Relaxed structures: In0.25Ga0.75As/In0.5625Al0.4375P on In0.25Ga0.75As(001)

Each layer is strained to the substrate's lattice, and an alloy is one quasirandom cell.

Bulk In0.5625Al0.4375P, strained in its (001) plane (7 Al, 9 In and 16 P atoms), relaxed in r2SCAN+rVV10:
32
Lattice="8.1459 0 0 0 8.1459 0 0 0 11.2391" pbc="T T T"
Al 4.108 4.104 0.75
In 8.111 4.106 0.759
In 4.109 8.108 0.759
In 8.108 8.105 0.765
P 2.137 4.188 2.084
P 6.007 4.074 2.199
P 2.037 8.039 2.228
P 6.107 0 2.342
In 2.052 2.09 3.54
Al 6.093 2.085 3.547
Al 2.053 6.061 3.53
Al 6.092 6.062 3.539
P 4.073 6.007 4.829
P 8.145 5.993 4.801
P 4.185 2.136 4.943
P 8.035 2.144 4.914
Al 4.104 4.107 6.266
Al 8.114 4.105 6.259
In 4.107 8.11 6.267
In 8.106 8.108 6.263
P 2.037 4.076 7.496
P 6.109 4.19 7.611
P 2.043 0.004 7.698
P 6.097 8.042 7.815
In 2.059 2.097 9.104
In 6.09 2.095 9.106
In 2.058 6.055 9.103
Al 6.094 6.061 9.104
P 8.038 6.095 10.448
P 4.187 5.994 10.537
P 0.003 2.041 10.566
P 4.075 2.144 10.654

A superlattice of the two layers (11 Al, 24 As, 17 Ga, 20 In and 24 P atoms), relaxed in r2SCAN:
96
Lattice="8.1459 0 0 0 8.1459 0 0 0 34.1467" pbc="T T T"
In 8.088 8.13 0.643
Ga 4.126 4.084 0.706
Ga 8.089 4.087 0.673
Ga 4.136 8.134 0.709
As 2.118 0.004 2.045
As 2.025 4.07 1.975
As 6.115 4.082 2.186
As 6.036 8.142 2.258
In 2.043 2.056 3.606
Ga 6.096 2.054 3.632
In 2.044 6.091 3.599
Ga 6.097 6.097 3.615
As 4.157 2.045 5.13
As 8.057 2.036 5.115
As 4.172 6.099 5.101
As 8.043 6.11 5.085
Ga 4.118 4.088 6.489
Ga 8.094 4.09 6.488
Ga 4.12 8.128 6.494
Ga 8.096 8.128 6.491
As 2.043 4.158 7.8
As 2.035 8.056 7.82
As 6.109 0 7.95
As 6.096 4.073 7.929
In 2.052 2.045 9.32
Ga 6.096 2.05 9.326
Ga 2.051 6.093 9.301
Ga 6.1 6.096 9.32
As 8.137 6.032 10.681
As 4.089 6.11 10.742
As 4.18 2.032 10.828
As 8.041 2.116 10.769
Ga 4.118 4.089 12.174
Ga 8.09 4.095 12.18
Ga 4.131 8.126 12.186
In 8.093 8.124 12.238
As 2.035 4.073 13.468
As 2.159 0 13.587
As 6.097 4.091 13.666
As 5.987 8.135 13.784
In 2.083 2.074 15.125
Ga 6.06 2.07 15.13
In 2.085 6.072 15.124
Ga 6.061 6.081 15.13
As 8.05 2.018 16.544
As 8.044 6.126 16.526
As 4.168 2.146 16.692
As 4.179 5.998 16.674
In 8.093 4.083 18.112
Al 4.126 4.085 18.178
In 4.123 8.133 18.174
In 8.087 8.132 18.173
P 2.121 4.166 19.459
P 6.025 4.068 19.611
P 2.031 8.056 19.618
P 6.107 0.005 19.77
Al 2.048 6.057 20.9
Al 6.097 6.06 20.945
In 2.048 2.091 20.951
Al 6.097 2.086 20.966
P 0.006 5.992 22.194
P 4.064 6.003 22.213
P 4.183 2.137 22.348
P 8.037 2.144 22.326
Al 4.101 4.11 23.66
Al 8.117 4.108 23.655
In 4.104 8.103 23.662
In 8.109 8.103 23.661
P 2.036 4.079 24.888
P 6.109 4.194 25
P 2.042 0.004 25.097
P 6.098 8.041 25.21
In 2.054 2.103 26.496
In 6.095 2.1 26.499
In 2.053 6.053 26.496
Al 6.098 6.059 26.495
P 8.038 6.081 27.846
P 4.186 5.991 27.915
P 0.004 2.054 27.97
P 4.072 2.147 28.038
Al 4.102 4.109 29.368
In 8.113 4.11 29.427
In 4.105 8.104 29.367
In 8.113 8.101 29.382
P 2.162 4.199 30.737
P 5.977 4.08 30.833
P 2.041 8.026 30.843
P 6.103 8.143 30.939
Al 6.071 2.072 32.146
In 2.085 2.072 32.151
Al 2.081 6.076 32.184
Al 6.074 6.078 32.156
P 8.128 5.99 33.385
P 8.035 2.154 33.451
P 4.104 6.109 33.524
P 4.195 2.036 33.59
